Relaxed structures: P-4m2 AlInP2(112) [zincblende (110)] on I-42d CuInS2(110)

2 cells of AlInP2(112) on 2 of CuInS2(110), with [11-1] along [1-10]; the film is strained by −1.9% and −3.1% in the plane and +1.8% along its normal. The learned potential PET-MAD placed the film on the substrate, for up to three pairs of terminations. DFT then relaxed up to 6 Å on each side of the interface, with the rest of the substrate held and the rest of the film rigid, and the same atoms of each slab alone.

The interface (18 Al, 24 Cu, 42 In, 36 P and 48 S atoms), relaxed in r2SCAN+rVV10:
168
Lattice="4.4591 6.3681 0 -9.0945 6.3681 0 0 0 53.76" pbc="T T F"
S 1.046 3.769 6.795
S -1.272 10.137 6.795
S -1.075 0.843 6.919
S -3.393 7.211 6.919
In -5.427 5.997 7.527
In 1.35 5.997 7.527
Cu -0.854 2.984 7.595
Cu -3.172 9.352 7.595
Cu -4.719 3.312 8.777
Cu 2.058 3.312 8.777
S -2.435 3.916 8.864
In -9.027 6.399 8.944
In -2.251 6.399 8.944
S -4.753 10.284 8.864
S -6.765 7.344 9.084
S 0.012 7.344 9.084
S -5.639 4.064 10.769
S 1.138 4.064 10.769
In -1.183 3.179 10.879
Cu -5.688 6.367 10.879
Cu 1.089 6.367 10.879
In -3.501 9.547 10.879
S -3.504 7.072 11.004
S 3.273 7.072 11.004
S -6.908 7.072 12.715
S -0.131 7.072 12.715
Cu 0 0 12.828
In -4.547 3.184 12.828
In 2.229 3.184 12.828
Cu -2.318 6.368 12.828
S -2.231 4.072 12.941
S -4.549 10.441 12.941
S -1.072 0.888 14.659
S -3.39 7.256 14.659
Cu -1.159 3.184 14.772
In -5.706 6.368 14.772
In 1.071 6.368 14.772
Cu -3.477 9.552 14.772
S 1.028 3.888 14.885
S -1.29 10.256 14.885
S -2.36 3.888 16.602
S -4.678 10.256 16.602
In 0 0 16.715
Cu -4.547 3.184 16.715
Cu 2.23 3.184 16.715
In -2.318 6.368 16.715
S -6.778 7.256 16.828
S -0.001 7.257 16.828
S -5.619 4.072 18.546
S 1.157 4.073 18.546
In -1.159 3.184 18.659
Cu -5.706 6.368 18.659
Cu 1.071 6.368 18.659
In -3.477 9.552 18.659
S -3.519 7.072 18.772
S 3.257 7.072 18.772
S -6.908 7.072 20.489
S -0.131 7.072 20.489
Cu 0 0 20.602
In -4.547 3.184 20.602
In 2.23 3.184 20.602
Cu -2.318 6.368 20.602
S -2.231 4.072 20.715
S -4.549 10.441 20.715
S -1.072 0.888 22.433
S -3.39 7.256 22.433
Cu -1.159 3.184 22.546
In -5.706 6.368 22.546
In 1.071 6.368 22.546
Cu -3.477 9.552 22.546
S 1.028 3.888 22.659
S -1.29 10.256 22.659
S -2.368 3.886 24.364
S -4.688 10.256 24.379
In -9.079 6.371 24.476
In -2.312 6.368 24.486
Cu -6.869 9.542 24.49
Cu -0.085 9.54 24.481
S -6.766 7.256 24.604
S 0.003 7.255 24.612
S -5.613 4.086 26.298
S 1.15 4.096 26.299
In -1.146 3.158 26.392
In -3.444 9.535 26.392
Cu -5.7 6.38 26.46
Cu 1.072 6.383 26.463
S -3.51 7.076 26.545
S 3.261 7.058 26.524
S -6.939 7.141 28.233
S -2.355 4.2 28.336
S -0.067 7.058 28.343
Cu -0.03 0.089 28.446
In 2.128 3.228 28.409
In -0.205 9.539 28.409
Cu -2.31 6.528 28.459
S -4.577 10.469 28.453
P 3.181 7.174 30.16
Al 0.97 6.515 30.331
P -3.359 7.28 30.288
In -5.738 6.593 30.377
Al -3.608 9.578 30.404
P -1.451 10.466 30.361
In -1.271 3.248 30.463
P 1.063 4.161 30.462
In -0.206 0.186 32.331
Al -2.473 6.557 32.342
P -0.219 7.218 32.264
P -4.778 10.412 32.28
In -4.695 3.337 32.436
Al 2.104 3.312 32.425
P -2.359 4.21 32.501
P -6.921 7.347 32.474
P 0.935 4.06 34.339
P -3.607 7.233 34.322
Al -1.292 3.336 34.434
Al -5.841 6.53 34.422
In 0.915 6.556 34.421
In -3.646 9.726 34.426
P -1.185 0.995 34.519
P -5.753 4.189 34.544
P -2.446 4.052 36.374
P -6.993 7.236 36.374
Al -0.13 0.159 36.47
Al -4.677 3.343 36.47
In 2.067 3.359 36.475
In -2.48 6.543 36.475
P -0.129 7.373 36.571
P -4.677 10.557 36.571
P 3.178 7.245 38.415
P -1.369 10.429 38.415
In -1.315 3.368 38.516
Al 0.947 6.536 38.511
In -5.862 6.552 38.516
Al -3.6 9.72 38.511
P 1.036 4.197 38.611
P -3.512 7.382 38.611
P -0.204 7.253 40.456
P -4.751 10.438 40.456
In -0.15 0.193 40.556
In -4.697 3.377 40.556
Al 2.112 3.361 40.552
Al -2.435 6.545 40.552
P -2.346 4.206 40.652
P -6.894 7.391 40.652
P 0.992 4.046 42.528
P -3.555 7.23 42.528
Al -1.253 3.355 42.562
Al -5.8 6.539 42.562
In 0.935 6.542 42.562
In -3.612 9.726 42.562
P -1.172 1.011 42.714
P -5.72 4.195 42.714
P -2.439 4.093 44.483
P -6.986 7.277 44.483
Al -0.107 0.172 44.694
Al -4.654 3.356 44.694
P -0.086 7.385 44.711
P -4.633 10.569 44.711
In 2.093 3.398 44.752
In -2.455 6.582 44.752
Al 1.334 6.333 46.23
Al -3.213 9.517 46.23
In -0.995 3.143 46.256
In -5.542 6.327 46.256
P -1.037 0.733 46.797
P -5.585 3.917 46.797
P 1.123 4.179 46.996
P -3.425 7.363 46.996

The strained slab of P-4m2 AlInP2(112) [zincblende (110)] alone (18 Al, 18 In and 36 P atoms), relaxed in r2SCAN+rVV10:
72
Lattice="4.4591 6.3681 0 -9.0945 6.3681 0 0 0 30.24" pbc="T T F"
P 3.21 7.173 6.624
P -1.337 10.358 6.624
P 1.273 4.029 6.816
P -3.274 7.213 6.816
In -0.986 3.159 7.334
In -5.534 6.344 7.334
Al 1.258 6.251 7.405
Al -3.289 9.435 7.405
In -0.174 0.176 8.863
Al 2.088 3.342 8.929
In -4.722 3.36 8.863
Al -2.459 6.526 8.929
P -0.218 7.224 8.923
P -4.765 10.409 8.923
P -2.37 4.188 9.13
P -6.917 7.372 9.13
P 0.95 4.045 10.921
P -3.597 7.229 10.921
P -1.157 0.979 11.093
Al -1.283 3.324 11.06
P -5.705 4.163 11.093
Al -5.83 6.508 11.06
In 0.936 6.544 11.069
In -3.611 9.728 11.069
P -2.447 4.054 12.98
P -6.994 7.238 12.98
Al -0.131 0.161 13.076
Al -4.678 3.346 13.076
In 2.066 3.361 13.081
In -2.481 6.545 13.081
P -0.13 7.375 13.177
P -4.678 10.559 13.177
P 3.178 7.247 15.021
P -1.37 10.431 15.021
In -1.316 3.37 15.122
Al 0.946 6.538 15.117
In -5.863 6.554 15.122
Al -3.601 9.722 15.117
P 1.035 4.2 15.217
P -3.513 7.384 15.217
P -0.205 7.256 17.062
P -4.752 10.44 17.062
In -0.151 0.195 17.163
In -4.698 3.379 17.163
Al 2.111 3.363 17.158
Al -2.436 6.547 17.158
P -2.347 4.209 17.258
P -6.895 7.393 17.258
P 0.991 4.048 19.134
P -3.556 7.232 19.134
Al -1.254 3.358 19.168
Al -5.801 6.542 19.168
In 0.934 6.544 19.168
In -3.613 9.728 19.168
P -1.173 1.013 19.32
P -5.721 4.197 19.32
P -2.44 4.095 21.089
P -6.987 7.279 21.089
Al -0.108 0.174 21.3
Al -4.655 3.358 21.3
P -0.087 7.387 21.317
P -4.634 10.571 21.317
In 2.092 3.4 21.358
In -2.456 6.584 21.358
Al 1.333 6.335 22.836
Al -3.214 9.519 22.836
In -0.996 3.145 22.862
In -5.543 6.329 22.862
P -1.038 0.735 23.403
P -5.586 3.919 23.403
P 1.122 4.181 23.602
P -3.426 7.365 23.602
